Relaxed point defects in RhAsTe (P213)

Each is one defect in a periodic cell, named by the atoms that it adds and removes. Nearby atoms may have rearranged, and its site needn't be the most stable one. Unless it was free, the lattice is the bulk crystal's, which may come from another functional.

One interstitial H atom (As16HRh16Te16, charge +1), loosely relaxed in r2SCAN+rVV10:
49
Lattice="6.1816 -6.1816 -6.1816 6.1816 6.1816 -6.1816 6.1816 -6.1816 6.1816" pbc="T T T"
As 13.097 -0.783 -10.014
As 10.012 -2.324 -8.55
Te 13.098 -2.325 -6.963
As 8.504 0.765 -6.969
Rh 15.489 -3.153 -6.285
Rh 9.338 -3.148 -6.284
Rh 9.329 3.031 -6.281
Rh 6.263 -6.084 -6.105
Rh 12.416 -6.109 -6.142
Rh 6.233 0.072 -6.143
H 7.203 -4.978 -5.581
Te 10.012 -0.755 -5.46
As 11.602 -3.843 -5.449
As 13.102 -6.934 -3.875
Te 8.519 -3.83 -3.852
Te 14.68 -3.847 -3.873
As 6.929 -0.754 -3.877
As 13.1 -0.759 -3.886
Te 8.507 2.332 -3.878
Rh 6.1 -3.009 -3.179
Rh 12.283 -3.015 -3.18
Rh 6.098 3.151 -3.182
Rh 9.188 -6.243 -3.052
Rh 15.373 -6.243 -3.055
Rh 9.199 -0.059 -3.054
As 10.005 -8.505 -2.37
Te 5.407 -5.407 -2.366
Te 11.592 -5.417 -2.363
As 3.829 -2.329 -2.37
As 10.025 -2.309 -2.356
Te 5.419 0.758 -2.371
Te 13.108 -8.499 -0.794
As 8.5 -5.411 -0.787
Te 6.923 -2.32 -0.781
Te 13.105 -2.327 -0.776
As 2.42 0.759 -0.828
As 8.497 0.768 -0.792
Rh 9.334 -3.149 -0.097
Rh 6.233 -6.108 0.032
As 11.554 -9.964 0.737
Te 10.005 -6.934 0.715
As 5.418 -3.848 0.723
As 11.596 -3.85 0.731
Te 3.843 -0.771 0.739
Te 10.004 -0.752 0.723
Te 8.505 -3.842 2.3
Rh 6.099 -3.015 2.994
Rh 9.187 -6.254 3.107
Te 5.423 -5.41 3.811

One interstitial H atom (As16HRh16Te16, charge -1), loosely relaxed in r2SCAN+rVV10:
49
Lattice="6.1816 -6.1816 -6.1816 6.1816 6.1816 -6.1816 6.1816 -6.1816 6.1816" pbc="T T T"
As 13.112 -0.766 -10.03
Rh 12.295 -3.023 -9.338
As 10.03 -2.331 -8.514
Te 11.598 0.748 -8.516
As 8.526 -5.402 -6.943
As 14.696 -5.414 -6.946
Te 13.123 -2.324 -6.94
As 8.52 0.75 -6.934
Rh 9.338 -3.151 -6.249
Rh 6.229 0.108 -6.152
Rh 6.258 -6.103 -6.119
Rh 12.421 -6.094 -6.12
As 5.446 -3.839 -5.435
As 11.602 -3.843 -5.434
Te 10.083 -0.744 -5.411
As 5.429 2.336 -5.428
H 7.962 -1.748 -4.893
As 7.051 -0.883 -3.976
As 13.111 -6.941 -3.863
Te 14.702 -3.849 -3.851
Te 8.511 2.318 -3.862
Te 8.501 -3.901 -3.842
Rh 12.29 -3.024 -3.162
Rh 6.088 -3.059 -3.147
Rh 9.209 -6.265 -3.03
Rh 15.387 -6.253 -3.026
Rh 3.023 -0.056 -3.019
Rh 9.228 -0.042 -3.001
Te 11.599 -5.416 -2.362
As 10.016 -2.328 -2.355
As 10.021 -8.526 -2.35
As 3.847 -2.326 -2.342
Te 5.423 0.765 -2.34
Te 13.107 -8.48 -0.815
As 8.538 -5.421 -0.755
Te 6.946 -2.303 -0.785
Te 13.115 -2.322 -0.761
Rh 9.346 -9.344 -0.076
Rh 3.163 -3.161 -0.082
Rh 9.349 -3.155 -0.076
Rh 6.267 -6.101 0.049
As 5.444 -3.838 0.731
Te 3.843 -0.761 0.742
Te 10.028 -0.753 0.747
Te 10.046 -6.947 0.766
As 6.945 -6.943 2.329
Te 8.523 -3.846 2.331
Rh 6.108 -3.034 3.007
Te 5.446 -5.419 3.841
